Relaxed point defects in InGaAsP (R3m)

Each is one defect in a periodic cell, named by the atoms that it adds and removes. Nearby atoms may have rearranged, and its site needn't be the most stable one. Unless it was free, the lattice is the bulk crystal's, which may come from another functional.

As in place of one Ga atom (As13Ga11In12P12), relaxed in r2SCAN+rVV10:
48
Lattice="-8.1306 2.3471 -6.7053 -2.0326 -8.2149 -6.7053 -10.1633 1.1736 6.7053" pbc="T T T"
P -10.199 -5.893 -10.883
Ga -10.136 -3.571 -10.146
As -4.12 -7.042 -7.715
As -10.143 -3.573 -7.689
As -14.199 -3.515 -7.712
As -6.071 -3.508 -7.741
As -8.156 -0.054 -7.711
In -16.25 -4.695 -6.741
In -12.204 -4.721 -6.665
In -4.064 -4.701 -6.685
In -14.212 -1.168 -6.703
In -10.189 -1.22 -6.674
In -6.098 -1.174 -6.685
In -8.065 -4.661 -6.631
P -16.312 -4.666 -4.18
P -18.293 -1.229 -4.18
P -14.193 -1.154 -4.165
P -12.387 -4.694 -4.124
P -3.972 -4.696 -4.146
P -7.868 -4.548 -4.121
P -10.14 -1.196 -4.131
P -6.051 -1.103 -4.144
P -12.204 2.377 -4.131
As -10.193 -5.885 -3.561
Ga -16.224 -2.324 -3.472
Ga -10.189 1.16 -3.458
Ga -14.35 -5.88 -3.436
Ga -5.975 -5.819 -3.441
Ga -12.196 -2.336 -3.442
Ga -8.027 -2.271 -3.441
Ga -4.054 -2.346 -3.45
Ga -14.217 1.166 -3.439
Ga -6.126 1.212 -3.44
As -10.197 -5.889 -1.074
As -12.203 -2.349 -1.013
As -8.108 -2.331 -1.008
As -4.049 -2.342 -1.013
As -14.229 1.164 -1.011
As -10.174 1.163 -1.017
As -6.127 1.21 -0.983
In -10.157 -3.515 -0.038
In -12.199 -0.006 0.021
In -8.153 0 0.04
In -4.113 -0.005 0.031
In -0.057 -0.037 -0.035
P -8.22 -0.166 2.58
P -12.211 -0.013 2.562
Ga -10.23 -1.273 3.273

As in place of one Ga atom (As13Ga11In12P12, charge -2), loosely relaxed in r2SCAN+rVV10:
48
Lattice="-8.1306 2.3471 -6.7053 -2.0326 -8.2149 -6.7053 -10.1633 1.1736 6.7053" pbc="T T T"
P -10.229 -5.918 -10.972
Ga -10.112 -3.649 -10.121
As -4.156 -7.075 -7.77
As -6.044 -3.517 -7.751
As -8.173 -0.076 -7.753
As -14.179 -3.575 -7.732
As -10.167 -3.644 -7.646
In -16.298 -4.7 -6.802
In -4.041 -4.745 -6.696
In -10.182 -1.257 -6.684
In -14.245 -1.218 -6.732
In -6.105 -1.163 -6.691
In -12.245 -4.797 -6.574
In -8.033 -4.698 -6.644
P -16.4 -4.682 -4.224
P -14.207 -1.192 -4.188
P -12.474 -4.762 -4.078
P -3.923 -4.736 -4.143
P -7.65 -4.482 -4.141
P -18.317 -1.313 -4.144
P -10.17 -1.266 -4.141
P -6.033 -1.088 -4.144
P -12.267 2.294 -4.149
As -9.881 -5.167 -3.613
Ga -14.443 -5.902 -3.535
Ga -5.899 -5.92 -3.461
Ga -12.236 -2.46 -3.472
Ga -16.218 -2.362 -3.496
Ga -4.039 -2.377 -3.465
Ga -14.356 1.142 -3.505
Ga -10.215 1.097 -3.526
Ga -6.174 1.227 -3.46
Ga -8.022 -2.251 -3.429
As -10.122 -5.798 -1.217
As -14.231 1.14 -1.052
As -10.155 1.131 -1.055
As -12.188 -2.383 -1.027
As -4.061 -2.391 -1.024
As -8.13 -2.321 -0.992
As -6.164 1.172 -0.986
In -10.156 -3.559 0.011
In -12.201 -0.026 -0.011
In -4.124 -0.041 0.013
In -8.179 -0.018 0.156
P -12.23 -0.067 2.541
P -8.274 -0.054 2.658
Ga -10.172 -1.334 3.188
In -10.156 1.168 6.516

As in place of one Ga atom (As13Ga11In12P12, charge -4), relaxed in r2SCAN+rVV10:
48
Lattice="-8.1306 2.3471 -6.7053 -2.0326 -8.2149 -6.7053 -10.1633 1.1736 6.7053" pbc="T T T"
P -10.233 -5.913 -10.781
Ga -10.069 -3.559 -10.173
As -10.291 -3.542 -7.753
As -4.087 -7.082 -7.694
As -14.321 -3.606 -7.67
As -6.304 -3.645 -7.737
As -8.175 -0.006 -7.693
In -16.517 -4.671 -6.73
In -4.186 -4.697 -6.706
In -6.16 -1.284 -6.705
In -8.453 -4.885 -6.576
In -20.255 -4.657 -6.638
In -10.169 -1.224 -6.647
In -12.288 -4.714 -6.545
P -7.281 -4.197 -4.324
P -3.88 -4.677 -4.153
P -16.31 -4.636 -4.176
P -18.267 -1.253 -4.174
P -14.168 -1.138 -4.159
P -5.989 -1.026 -4.152
As -9.305 -5.418 -4.128
P -10.167 -1.253 -4.095
P -12.263 2.387 -4.097
P -12.243 -4.788 -4.042
Ga -14.3 -5.81 -3.48
Ga -12.223 -2.461 -3.452
Ga -14.341 1.209 -3.45
Ga -6.077 1.269 -3.469
Ga -5.886 -5.798 -3.375
Ga -16.186 -2.307 -3.447
Ga -4.017 -2.318 -3.419
Ga -7.967 -2.193 -3.37
Ga -10.242 1.13 -3.422
As -10.279 -5.937 -1.354
As -6.173 1.068 -1.051
As -12.249 -2.379 -0.992
As -8.251 -2.384 -0.961
As -4.096 -2.369 -0.964
As -14.281 1.139 -0.99
As -10.183 1.16 -0.959
In -10.27 -3.758 -0.024
In -6.172 -3.564 -0.004
In -12.229 -0.022 0.052
In -4.105 0.013 0.056
In -8.189 -0.068 0.161
P -12.208 -0.01 2.601
P -8.241 -0.012 2.664
Ga -10.155 -1.273 3.227

As in place of one Ga atom (As13Ga11In12P12, charge -3, atomic moments summing to 0.5 μB), relaxed in r2SCAN+rVV10:
48
Lattice="-8.1306 2.3471 -6.7053 -2.0326 -8.2149 -6.7053 -10.1633 1.1736 6.7053" pbc="T T T"
P -10.222 -5.903 -10.765
Ga -10.093 -3.531 -10.17
As -6.294 -3.64 -7.754
As -4.068 -7.078 -7.673
As -14.336 -3.596 -7.687
As -10.291 -3.517 -7.745
As -8.16 0.007 -7.672
In -16.508 -4.678 -6.718
In -4.184 -4.687 -6.72
In -6.146 -1.29 -6.72
In -8.437 -4.874 -6.623
In -20.25 -4.656 -6.61
In -12.302 -4.692 -6.581
In -10.165 -1.2 -6.644
P -7.409 -4.275 -4.329
As -9.501 -5.487 -4.174
P -3.922 -4.674 -4.165
P -16.282 -4.65 -4.167
P -18.264 -1.218 -4.168
P -14.169 -1.14 -4.171
P -6.006 -1.059 -4.164
P -12.269 -4.731 -4.077
P -10.154 -1.212 -4.091
P -12.222 2.372 -4.093
Ga -16.188 -2.307 -3.454
Ga -6.07 1.241 -3.461
Ga -14.276 -5.819 -3.433
Ga -5.908 -5.808 -3.388
Ga -12.225 -2.417 -3.437
Ga -4.015 -2.318 -3.426
Ga -7.98 -2.209 -3.383
Ga -10.214 1.144 -3.377
Ga -14.301 1.183 -3.435
As -10.282 -5.941 -1.315
As -12.241 -2.37 -0.984
As -8.246 -2.407 -0.979
As -4.089 -2.368 -0.976
As -14.267 1.139 -0.982
As -6.152 1.055 -1.037
As -10.171 1.165 -0.938
In -10.269 -3.749 -0.014
In -6.16 -3.561 -0.014
In -8.177 -0.096 0.126
In -12.218 -0.019 0.058
In -4.081 0.001 0.059
P -8.197 -0.051 2.629
P -12.18 0.005 2.604
Ga -10.142 -1.244 3.273

As in place of one Ga atom (As13Ga11In12P12, charge -1, atomic moments summing to 0.5 μB), loosely relaxed in r2SCAN+rVV10:
48
Lattice="-8.1306 2.3471 -6.7053 -2.0326 -8.2149 -6.7053 -10.1633 1.1736 6.7053" pbc="T T T"
P -10.196 -5.898 -10.822
Ga -10.128 -3.561 -10.122
As -4.079 -7.077 -7.669
As -10.164 -3.557 -7.672
As -14.247 -3.531 -7.706
As -6.07 -3.511 -7.737
As -8.165 -0.008 -7.669
In -20.259 -4.665 -6.677
In -12.239 -4.712 -6.669
In -8.084 -4.679 -6.657
In -4.069 -4.713 -6.685
In -16.352 -4.647 -6.707
In -14.232 -1.179 -6.702
In -10.184 -1.207 -6.65
In -6.11 -1.176 -6.685
P -7.851 -4.543 -4.162
P -14.181 -1.148 -4.152
P -16.288 -4.668 -4.143
P -12.4 -4.679 -4.148
P -3.976 -4.701 -4.134
P -18.285 -1.211 -4.146
P -10.149 -1.201 -4.109
P -6.054 -1.109 -4.133
P -12.204 2.369 -4.107
As -10.159 -5.865 -4.007
Ga -16.212 -2.317 -3.458
Ga -14.327 -5.876 -3.394
Ga -5.987 -5.818 -3.425
Ga -12.203 -2.352 -3.408
Ga -8.031 -2.288 -3.429
Ga -4.051 -2.348 -3.434
Ga -14.229 1.169 -3.407
Ga -10.194 1.15 -3.421
Ga -6.106 1.209 -3.414
As -10.189 -5.893 -1.235
As -12.185 -2.364 -0.976
As -8.147 -2.37 -1.005
As -4.062 -2.353 -0.995
As -14.232 1.184 -0.976
As -10.18 1.155 -0.99
As -6.119 1.175 -0.965
In -10.165 -3.636 -0.007
In -12.213 -0.016 0.044
In -8.159 -0.041 0.035
In -4.091 -0.014 0.057
P -8.209 -0.185 2.557
P -12.206 -0.012 2.585
Ga -10.211 -1.254 3.311

As in place of one Ga atom (As24Ga22In23P23, charge +2), relaxed in r2SCAN+rVV10:
92
Lattice="0 2.3471 13.4107 12.1959 -2.3471 6.7053 10.1633 10.562 0" pbc="T T T"
P 8.137 7.042 2.536
P 12.186 7.047 2.535
P 10.16 10.552 2.535
P 4.065 0 2.56
P 6.094 3.51 2.559
Ga 6.089 5.857 3.234
Ga 12.193 9.388 3.23
Ga 4.056 2.343 3.265
Ga 8.128 2.343 3.253
Ga 10.156 5.871 3.257
As 10.148 -1.164 5.691
As 4.081 2.347 5.709
As 8.136 2.349 5.684
As 12.196 2.35 5.689
As 6.102 5.868 5.667
As 10.162 5.876 5.701
As 14.224 5.873 5.677
As 8.113 9.379 5.665
As 12.217 9.383 5.667
As 16.269 9.397 5.677
In 12.198 -2.278 6.696
In 2.019 1.166 6.663
In 6.113 1.169 6.717
In 10.162 1.19 6.721
In 14.228 1.193 6.717
In 4.064 4.699 6.698
In 8.121 4.693 6.702
In 12.196 4.697 6.705
In 16.238 4.685 6.705
In 10.164 8.245 6.661
In 14.245 8.211 6.697
In 18.28 8.224 6.72
P 2.03 1.173 9.247
P 4.054 4.677 9.244
P 8.127 4.699 9.248
P 12.188 4.716 9.249
P 16.258 4.688 9.246
P 14.255 8.198 9.244
P 6.093 1.17 9.262
P 10.155 1.183 9.262
P 14.227 1.174 9.257
P 10.153 8.227 9.253
P 18.298 8.215 9.259
Ga 12.19 0.002 9.931
Ga 20.32 7.036 9.932
Ga 8.135 -0.009 9.969
Ga 6.084 3.516 9.957
Ga 10.158 3.53 9.955
Ga 14.222 3.522 9.95
Ga 1.998 3.579 9.985
Ga 8.049 7.025 9.982
Ga 12.26 7.038 9.985
Ga 16.281 7.02 9.956
Ga 14.265 10.504 9.983
As 10.158 10.558 9.983
As 8.14 0.005 12.411
As 12.207 0.022 12.37
As 2.06 3.531 12.4
As 6.11 3.521 12.385
As 10.166 3.524 12.385
As 14.236 3.528 12.38
As 8.13 7.013 12.398
As 12.189 7.021 12.399
As 16.258 7.048 12.385
As 10.156 10.558 12.417
As 14.244 10.584 12.398
In 4.087 2.362 13.433
In 8.137 2.354 13.415
In 12.201 2.365 13.402
In 6.075 5.853 13.429
In 10.159 5.852 13.436
In 14.24 5.861 13.42
In 18.277 5.856 13.398
In 8.058 9.345 13.403
In 12.254 9.353 13.403
In 16.273 9.382 13.417
In 20.357 9.376 13.36
P 12.192 2.376 15.949
P 18.26 5.848 15.947
P 8.137 2.337 15.956
P 10.157 5.877 15.974
P 14.22 5.873 15.96
P 16.268 9.392 15.959
P 20.33 9.381 15.95
Ga 6.1 1.174 16.66
Ga 10.185 1.233 16.686
Ga 12.188 4.719 16.671
Ga 16.223 4.676 16.666
Ga 14.223 8.211 16.657
Ga 18.244 8.158 16.682
As 16.265 4.692 19.091
As 18.275 8.231 19.096

As in place of one Ga atom (As24Ga22In23P23, charge +1, atomic moments summing to 0.5 μB), relaxed in r2SCAN+rVV10:
92
Lattice="0 2.3471 13.4107 12.1959 -2.3471 6.7053 10.1633 10.562 0" pbc="T T T"
P 6.097 3.525 2.547
P 8.131 7.041 2.529
P 12.174 7.049 2.523
P 10.159 10.553 2.526
P 4.057 -0.003 2.557
Ga 4.069 2.342 3.249
Ga 8.123 2.354 3.245
Ga 6.087 5.87 3.234
Ga 10.152 5.868 3.242
Ga 12.182 9.386 3.242
As 10.149 -1.165 5.688
As 8.142 2.346 5.678
As 12.2 2.348 5.68
As 4.087 2.355 5.685
As 6.106 5.874 5.668
As 10.165 5.868 5.681
As 14.22 5.875 5.674
As 8.126 9.386 5.677
As 12.2 9.394 5.683
As 16.262 9.393 5.68
In 2.049 1.181 6.69
In 6.112 1.173 6.706
In 10.168 1.183 6.718
In 14.225 1.185 6.718
In 4.07 4.702 6.697
In 8.127 4.69 6.696
In 12.195 4.694 6.702
In 16.236 4.688 6.707
In 10.161 8.218 6.685
In 14.23 8.215 6.702
In 18.282 8.219 6.715
P 2.158 1.242 9.243
P 4.073 4.712 9.244
P 8.119 4.67 9.243
P 12.199 4.68 9.247
P 16.251 4.694 9.249
P 6.122 1.167 9.252
P 10.169 1.173 9.26
P 14.235 1.164 9.26
P 10.147 8.102 9.25
P 14.233 8.208 9.25
P 18.298 8.21 9.257
Ga 12.197 -0.006 9.944
Ga 20.321 7.033 9.942
As 10.147 10.55 9.913
Ga 8.145 -0.011 9.956
Ga 6.084 3.509 9.954
Ga 10.159 3.518 9.955
Ga 14.226 3.508 9.955
Ga 2.045 3.579 9.964
Ga 8.07 6.991 9.965
Ga 12.232 7.001 9.971
Ga 16.263 7.033 9.95
Ga 14.29 10.54 9.966
As 8.133 0.003 12.392
As 12.205 -0.003 12.387
As 2.056 3.533 12.39
As 6.104 3.52 12.385
As 10.17 3.517 12.386
As 14.231 3.523 12.386
As 8.129 7.018 12.388
As 12.193 7.022 12.392
As 16.258 7.044 12.383
As 10.153 10.555 12.372
As 14.246 10.577 12.39
In 8.134 2.349 13.41
In 12.2 2.345 13.407
In 4.076 2.354 13.427
In 6.081 5.859 13.418
In 10.159 5.852 13.421
In 14.236 5.861 13.419
In 18.284 5.865 13.405
In 8.078 9.358 13.391
In 12.231 9.367 13.384
In 16.268 9.381 13.416
In 20.33 9.385 13.392
P 8.118 2.359 15.953
P 12.191 2.353 15.955
P 10.159 5.871 15.962
P 14.22 5.869 15.961
P 18.279 5.863 15.954
P 16.234 9.393 15.958
P 20.218 9.433 15.956
Ga 6.089 1.176 16.661
Ga 10.146 1.224 16.676
Ga 12.187 4.699 16.658
Ga 16.246 4.698 16.66
Ga 14.201 8.214 16.651
Ga 18.222 8.189 16.673
As 16.261 4.696 19.091
As 18.271 8.225 19.094
In 12.199 0.041 20.089

As in place of one Ga atom (As13Ga11In12P12, charge +2), relaxed in HSE06:
48
Lattice="-8.1306 2.3471 -6.7053 -2.0326 -8.2149 -6.7053 -10.1633 1.1736 6.7053" pbc="T T T"
P -10.142 -5.859 -10.911
Ga -10.165 -3.523 -10.19
As -10.152 -3.513 -7.75
As -4.085 -7.021 -7.737
As -14.208 -3.508 -7.693
As -6.106 -3.53 -7.715
As -8.124 -0.035 -7.74
In -12.154 -4.718 -6.752
In -16.209 -4.731 -6.722
In -8.152 -4.711 -6.733
In -4.081 -4.693 -6.692
In -14.202 -1.156 -6.694
In -10.173 -1.181 -6.719
In -6.107 -1.194 -6.693
P -16.261 -4.691 -4.185
P -12.172 -4.701 -4.167
P -4.087 -4.7 -4.161
P -18.288 -1.182 -4.187
P -14.241 -1.181 -4.16
P -10.158 -1.157 -4.177
P -6.113 -1.193 -4.163
P -12.174 2.342 -4.174
P -8.152 -4.709 -4.141
Ga -4.087 -2.361 -3.457
Ga -10.131 1.187 -3.484
Ga -6.097 1.168 -3.485
Ga -14.262 -5.921 -3.449
As -10.167 -5.875 -3.442
Ga -6.058 -5.923 -3.416
Ga -16.266 -2.353 -3.45
Ga -12.162 -2.281 -3.427
Ga -8.159 -2.287 -3.417
Ga -14.149 1.168 -3.425
As -10.167 -5.878 -1.024
As -12.216 -2.349 -1.013
As -8.113 -2.341 -0.989
As -4.056 -2.341 -1.027
As -14.239 1.151 -1.011
As -10.177 1.163 -1.048
As -6.084 1.172 -1.045
In -10.169 -3.47 -0.019
In -0.078 -0.051 -0.042
In -12.194 -0.003 -0.007
In -8.13 0.042 -0.046
In -4.071 -0.003 -0.01
P -12.22 -0.017 2.529
P -8.123 0.016 2.538
Ga -10.226 -1.183 3.254

As in place of one Ga atom (As13Ga11In12P12, charge +1, atomic moments summing to 0.5 μB), relaxed in HSE06:
48
Lattice="-8.1306 2.3471 -6.7053 -2.0326 -8.2149 -6.7053 -10.1633 1.1736 6.7053" pbc="T T T"
P -10.173 -5.874 -10.895
Ga -10.155 -3.541 -10.174
As -4.095 -7.031 -7.73
As -14.207 -3.512 -7.712
As -10.153 -3.535 -7.726
As -6.086 -3.518 -7.735
As -8.136 -0.036 -7.732
In -16.231 -4.715 -6.737
In -12.181 -4.714 -6.714
In -8.112 -4.689 -6.706
In -4.07 -4.695 -6.697
In -10.176 -1.193 -6.705
In -6.101 -1.183 -6.697
P -16.285 -4.686 -4.192
P -12.282 -4.693 -4.155
P -4.038 -4.697 -4.162
P -7.996 -4.622 -4.159
P -18.293 -1.202 -4.191
P -14.225 -1.171 -4.169
P -10.154 -1.18 -4.163
P -6.084 -1.153 -4.163
P -12.192 2.352 -4.163
As -10.168 -5.874 -3.497
Ga -4.07 -2.353 -3.461
Ga -16.252 -2.346 -3.469
Ga -10.162 1.17 -3.476
Ga -6.112 1.187 -3.47
Ga -14.298 -5.896 -3.45
Ga -6.023 -5.88 -3.44
Ga -12.185 -2.31 -3.444
Ga -8.101 -2.283 -3.439
Ga -14.189 1.164 -3.441
As -10.184 -5.885 -1.045
As -12.208 -2.348 -1.02
As -8.112 -2.338 -1.006
As -4.054 -2.343 -1.026
As -14.232 1.156 -1.017
As -10.174 1.165 -1.036
As -6.102 1.182 -1.022
In -10.164 -3.494 -0.031
In -6.077 -3.51 0
In -12.194 -0.004 0.001
In -8.14 0.019 -0.01
In -4.084 -0.006 0.002
In -0.062 -0.041 -0.033
P -12.215 -0.011 2.538
P -8.17 -0.08 2.551
Ga -10.223 -1.221 3.253

As in place of one Ga atom (As13Ga11In12P12), relaxed in HSE06:
48
Lattice="-8.1306 2.3471 -6.7053 -2.0326 -8.2149 -6.7053 -10.1633 1.1736 6.7053" pbc="T T T"
P -10.201 -5.887 -10.874
Ga -10.133 -3.562 -10.142
As -4.114 -7.038 -7.71
As -10.144 -3.571 -7.681
As -14.199 -3.512 -7.72
As -6.069 -3.507 -7.744
As -8.148 -0.048 -7.712
In -16.251 -4.692 -6.749
In -12.205 -4.719 -6.665
In -4.066 -4.697 -6.681
In -14.213 -1.167 -6.7
In -10.182 -1.215 -6.675
In -6.097 -1.178 -6.68
In -8.065 -4.661 -6.635
P -16.31 -4.671 -4.191
P -18.287 -1.23 -4.188
P -14.192 -1.149 -4.161
P -12.367 -4.708 -4.123
P -3.975 -4.699 -4.142
P -7.884 -4.557 -4.131
P -10.145 -1.204 -4.135
P -6.051 -1.099 -4.142
P -12.203 2.37 -4.134
As -10.198 -5.889 -3.548
Ga -5.988 -5.819 -3.455
Ga -16.221 -2.331 -3.475
Ga -8.028 -2.281 -3.453
Ga -4.052 -2.344 -3.452
Ga -10.188 1.152 -3.458
Ga -14.343 -5.875 -3.437
Ga -12.199 -2.345 -3.442
Ga -14.225 1.173 -3.439
Ga -6.125 1.216 -3.438
As -10.208 -5.898 -1.071
As -12.204 -2.351 -1.01
As -8.107 -2.331 -1.013
As -4.05 -2.343 -1.01
As -14.232 1.164 -1.007
As -10.172 1.163 -1.012
As -6.129 1.209 -0.978
In -10.155 -3.519 -0.042
In -12.2 -0.007 0.021
In -8.151 0 0.043
In -4.108 -0.003 0.031
In -0.059 -0.038 -0.023
P -8.226 -0.143 2.586
P -12.21 -0.007 2.56
Ga -10.228 -1.27 3.267

As in place of one Ga atom (As13Ga11In12P12, charge -2), loosely relaxed in HSE06:
48
Lattice="-8.1306 2.3471 -6.7053 -2.0326 -8.2149 -6.7053 -10.1633 1.1736 6.7053" pbc="T T T"
P -10.235 -5.921 -10.963
Ga -10.114 -3.645 -10.128
As -4.135 -7.075 -7.762
As -8.16 -0.07 -7.756
As -14.181 -3.569 -7.739
As -6.05 -3.515 -7.746
As -10.176 -3.639 -7.649
In -16.299 -4.696 -6.8
In -8.047 -4.705 -6.651
In -4.039 -4.739 -6.697
In -10.175 -1.25 -6.687
In -14.25 -1.212 -6.723
In -6.097 -1.16 -6.692
In -12.246 -4.792 -6.577
P -16.395 -4.683 -4.227
P -7.668 -4.494 -4.155
P -14.193 -1.195 -4.18
P -12.276 2.283 -4.152
P -12.472 -4.772 -4.088
P -3.934 -4.74 -4.144
P -18.313 -1.313 -4.146
P -10.175 -1.262 -4.144
P -6.037 -1.088 -4.145
As -9.891 -5.134 -3.582
Ga -14.435 -5.898 -3.53
Ga -5.916 -5.924 -3.471
Ga -12.234 -2.476 -3.475
Ga -16.212 -2.362 -3.496
Ga -4.033 -2.373 -3.472
Ga -14.378 1.136 -3.516
Ga -10.221 1.098 -3.513
Ga -6.17 1.228 -3.462
Ga -8.028 -2.264 -3.442
As -10.126 -5.805 -1.211
As -14.23 1.147 -1.061
As -12.18 -2.385 -1.027
As -4.063 -2.39 -1.023
As -8.133 -2.321 -1.006
As -10.147 1.128 -1.041
As -6.175 1.159 -0.985
In -10.147 -3.562 0.008
In -12.203 -0.027 -0.009
In -4.12 -0.035 0.012
In -8.177 -0.03 0.17
P -12.215 -0.064 2.541
P -8.277 -0.047 2.665
Ga -10.156 -1.333 3.185
In -10.14 1.167 6.531

As in place of one Ga atom (As13Ga11In12P12, charge -4), relaxed in HSE06:
48
Lattice="-8.1306 2.3471 -6.7053 -2.0326 -8.2149 -6.7053 -10.1633 1.1736 6.7053" pbc="T T T"
P -10.234 -5.911 -10.801
Ga -10.075 -3.56 -10.17
As -4.099 -7.079 -7.689
As -14.309 -3.596 -7.657
As -6.302 -3.645 -7.72
As -10.293 -3.534 -7.745
As -8.178 -0.018 -7.688
In -16.504 -4.674 -6.735
In -4.182 -4.693 -6.701
In -6.153 -1.285 -6.702
In -14.289 -1.209 -6.699
In -8.459 -4.891 -6.581
In -20.269 -4.664 -6.65
In -10.178 -1.221 -6.647
In -12.278 -4.718 -6.539
P -7.274 -4.192 -4.343
P -3.889 -4.682 -4.153
P -16.312 -4.645 -4.181
P -18.273 -1.252 -4.179
P -5.995 -1.03 -4.155
As -9.289 -5.411 -4.139
P -10.163 -1.253 -4.101
P -14.18 -1.145 -4.144
P -12.262 2.39 -4.101
P -12.233 -4.794 -4.039
Ga -14.295 -5.804 -3.478
Ga -12.223 -2.467 -3.46
Ga -14.347 1.213 -3.458
Ga -6.083 1.265 -3.468
Ga -5.897 -5.796 -3.369
Ga -16.2 -2.317 -3.437
Ga -4.017 -2.32 -3.434
Ga -7.97 -2.202 -3.366
Ga -10.241 1.13 -3.426
As -10.276 -5.935 -1.347
As -12.254 -2.374 -0.995
As -4.094 -2.368 -0.979
As -14.278 1.132 -0.992
As -6.166 1.061 -1.044
As -10.187 1.157 -0.958
As -8.236 -2.379 -0.948
In -10.266 -3.744 -0.027
In -12.232 -0.025 0.051
In -4.108 0.005 0.058
In -8.186 -0.058 0.167
P -12.205 -0.004 2.596
P -8.245 -0.002 2.667
Ga -10.153 -1.272 3.228

As in place of one Ga atom (As13Ga11In12P12, charge -3, atomic moments summing to 0.5 μB), relaxed in HSE06:
48
Lattice="-8.1306 2.3471 -6.7053 -2.0326 -8.2149 -6.7053 -10.1633 1.1736 6.7053" pbc="T T T"
In -10.098 -5.834 -13.326
P -10.222 -5.903 -10.781
Ga -10.1 -3.536 -10.164
As -4.077 -7.077 -7.674
As -14.322 -3.588 -7.676
As -6.285 -3.633 -7.739
As -10.298 -3.51 -7.733
As -8.162 0.001 -7.675
In -16.494 -4.678 -6.721
In -4.177 -4.685 -6.716
In -6.142 -1.283 -6.714
In -8.435 -4.873 -6.635
In -12.293 -4.7 -6.571
In -10.172 -1.194 -6.646
P -7.404 -4.276 -4.347
As -9.483 -5.477 -4.187
P -16.29 -4.661 -4.171
P -3.928 -4.678 -4.164
P -18.273 -1.219 -4.17
P -14.182 -1.149 -4.158
P -6.012 -1.066 -4.161
P -12.254 -4.736 -4.069
P -10.155 -1.215 -4.099
P -12.224 2.371 -4.098
Ga -6.079 1.233 -3.455
Ga -14.27 -5.812 -3.439
Ga -5.913 -5.811 -3.383
Ga -12.228 -2.422 -3.444
Ga -16.202 -2.318 -3.448
Ga -4.015 -2.32 -3.435
Ga -7.986 -2.216 -3.382
Ga -10.213 1.142 -3.386
Ga -14.307 1.18 -3.444
As -10.278 -5.937 -1.31
As -12.245 -2.363 -0.986
As -8.232 -2.398 -0.97
As -4.091 -2.367 -0.983
As -6.15 1.047 -1.025
As -14.264 1.133 -0.985
As -10.175 1.162 -0.942
In -10.262 -3.735 -0.015
In -6.152 -3.555 -0.004
In -8.18 -0.085 0.136
In -12.22 -0.018 0.058
In -4.082 -0.005 0.061
P -12.18 0.009 2.602
P -8.195 -0.036 2.638
Ga -10.137 -1.241 3.266

As in place of one Ga atom (As13Ga11In12P12, charge -1, atomic moments summing to 0.5 μB), relaxed in HSE06:
48
Lattice="-8.1306 2.3471 -6.7053 -2.0326 -8.2149 -6.7053 -10.1633 1.1736 6.7053" pbc="T T T"
P -10.206 -5.893 -10.821
Ga -10.127 -3.555 -10.124
As -4.067 -7.074 -7.659
As -10.163 -3.558 -7.671
As -14.251 -3.534 -7.71
As -6.073 -3.512 -7.734
As -8.155 0.002 -7.662
In -20.257 -4.663 -6.668
In -12.236 -4.709 -6.667
In -8.088 -4.679 -6.655
In -4.061 -4.707 -6.685
In -16.357 -4.638 -6.707
In -14.232 -1.18 -6.701
In -10.176 -1.204 -6.653
In -6.101 -1.173 -6.684
P -7.868 -4.551 -4.162
P -14.186 -1.148 -4.155
P -16.288 -4.68 -4.149
P -12.389 -4.69 -4.145
P -3.978 -4.703 -4.137
P -18.28 -1.211 -4.15
P -10.146 -1.206 -4.111
P -6.053 -1.105 -4.137
P -12.204 2.366 -4.11
As -10.169 -5.875 -3.998
Ga -16.213 -2.328 -3.459
Ga -14.322 -5.871 -3.39
Ga -5.997 -5.815 -3.434
Ga -12.204 -2.359 -3.419
Ga -8.027 -2.298 -3.434
Ga -4.05 -2.347 -3.439
Ga -10.195 1.146 -3.419
Ga -14.237 1.172 -3.414
Ga -6.113 1.212 -3.42
As -10.198 -5.896 -1.215
As -12.171 -2.37 -0.982
As -8.151 -2.37 -1.004
As -4.058 -2.351 -0.994
As -14.229 1.198 -0.977
As -10.181 1.156 -0.983
As -6.121 1.178 -0.967
In -10.16 -3.642 -0.003
In -12.214 -0.018 0.039
In -8.156 -0.038 0.038
In -4.088 -0.008 0.054
P -8.219 -0.176 2.561
P -12.204 -0.005 2.584
Ga -10.213 -1.257 3.312
